Relaxed surfaces of Zn2CdMg2Se5 (Imm2)

Miller indices refer to the conventional cell with roughly a = 4.1 Å, b = 20.9 Å, c = 5.8 Å. A slab's termination, or an adsorbate's site, needn't be the most stable one. Unless it was free, the lattice is the bulk crystal's, which may come from another functional.

A (010) slab (2 Cd, 4 Mg, 10 Se and 4 Zn atoms), relaxed in r2SCAN+rVV10:
20
Lattice="4.1216 0 0 0 5.8161 0 0 0 33.2844" pbc="T T F"
Se 0 1.505 7.066
Zn 2.061 2.54 7.715
Mg 0 0.043 9.15
Se 2.061 4.372 9.254
Se 0 1.31 11.4
Cd 2.061 2.944 11.485
Mg 0 0.047 13.612
Se 2.061 4.368 13.688
Se 0 1.59 15.673
Zn 2.061 2.965 15.696
Zn 0 0.057 17.588
Se 2.061 4.498 17.612
Se 0 1.46 19.596
Mg 2.061 2.955 19.673
Cd 0 0.036 21.8
Se 2.061 4.218 21.885
Se 0 1.464 24.031
Mg 2.061 2.951 24.134
Zn 0 5.448 25.569
Se 2.061 4.413 26.219

A (100) slab (5 Cd, 10 Mg, 25 Se and 10 Zn atoms), relaxed in r2SCAN+rVV10:
50
Lattice="5.8161 0 0 0 20.8177 0 0 0 22.6232" pbc="T T F"
Se 1.342 10.409 6.856
Se 1.41 2.25 6.995
Se 1.41 18.568 6.995
Se 1.555 6.144 7.134
Se 1.555 14.674 7.134
Mg 0.271 8.257 7.537
Mg 0.271 12.561 7.537
Cd 0.31 0 7.584
Zn 0.314 4.214 7.746
Zn 0.314 16.604 7.746
Mg 2.775 2.193 9.148
Cd 2.724 10.409 9.091
Mg 2.775 18.625 9.148
Se 4.082 0 9.195
Zn 2.799 6.2 9.218
Se 4.214 8.218 9.222
Se 4.214 12.6 9.222
Zn 2.799 14.618 9.218
Se 4.322 4.246 9.317
Se 4.322 16.572 9.317
Cd 5.662 0 11.312
Se 1.345 2.202 11.312
Zn 5.761 4.225 11.312
Se 1.448 6.189 11.312
Mg 5.681 8.242 11.312
Se 1.239 10.409 11.312
Mg 5.681 12.576 11.312
Se 1.448 14.629 11.312
Zn 5.761 16.593 11.312
Se 1.345 18.616 11.312
Se 4.322 4.246 13.306
Se 4.322 16.572 13.306
Se 4.082 0 13.428
Zn 2.799 6.2 13.406
Se 4.214 8.218 13.401
Se 4.214 12.6 13.401
Zn 2.799 14.618 13.406
Mg 2.775 2.193 13.475
Cd 2.724 10.409 13.533
Mg 2.775 18.625 13.475
Zn 0.314 4.214 14.877
Zn 0.314 16.604 14.877
Cd 0.31 0 15.039
Mg 0.271 8.257 15.086
Mg 0.271 12.561 15.086
Se 1.555 6.144 15.49
Se 1.555 14.674 15.49
Se 1.41 2.25 15.628
Se 1.41 18.568 15.628
Se 1.342 10.409 15.767

A (152) slab (5 Cd, 10 Mg, 25 Se and 10 Zn atoms), relaxed in r2SCAN+rVV10 with the first 10 atoms held:
50
Lattice="10.0884 0 0 3.3751 11.9847 0 0 0 22.8641" pbc="T T F"
Se 7.463 0.072 11.317
Se 4.183 9.48 11.333
Cd 10.087 0.001 11.442
Zn 10.1 7.119 11.409
Mg 6.728 9.491 11.377
Se 4.175 2.548 11.48
Mg 6.721 2.503 11.493
Se 10.984 4.832 11.547
Zn 3.372 4.86 11.488
Se 7.623 7.083 11.463
Se 4.143 2.433 6.941
Se 10.915 11.764 7.038
Se 10.843 4.859 7.182
Se 4.184 9.29 7.231
Se 7.515 7.081 7.337
Cd 6.585 2.075 7.671
Mg 3.197 4.627 7.678
Mg 13.311 11.568 7.678
Zn 9.825 6.867 7.898
Zn 6.465 9.146 7.864
Cd 3.444 1.315 9.209
Mg 10.108 10.72 9.21
Se 0.807 1.275 9.265
Mg 10.122 3.714 9.336
Zn 3.377 8.307 9.304
Se 7.554 10.727 9.291
Se 7.57 3.725 9.426
Zn 6.736 6.031 9.392
Se 10.981 8.303 9.435
Se 4.258 6.018 9.501
Se 10.868 8.361 13.394
Se 7.433 10.839 13.435
Se 4.312 5.996 13.456
Mg 3.324 8.384 13.523
Se 0.817 1.335 13.566
Mg 3.372 1.312 13.607
Se 7.689 3.672 13.559
Zn 10.178 3.682 13.615
Zn 6.797 5.978 13.563
Cd 10.065 10.888 13.588
Zn 3.244 4.5 14.993
Zn 6.533 2.21 15.074
Mg 9.885 6.803 15.093
Cd 6.402 9.186 15.157
Mg 13.175 11.793 15.231
Se 4.26 2.478 15.698
Se 11.05 4.659 15.657
Se 7.463 6.922 15.701
Se 3.924 9.499 15.734
Se 7.393 0.12 15.805
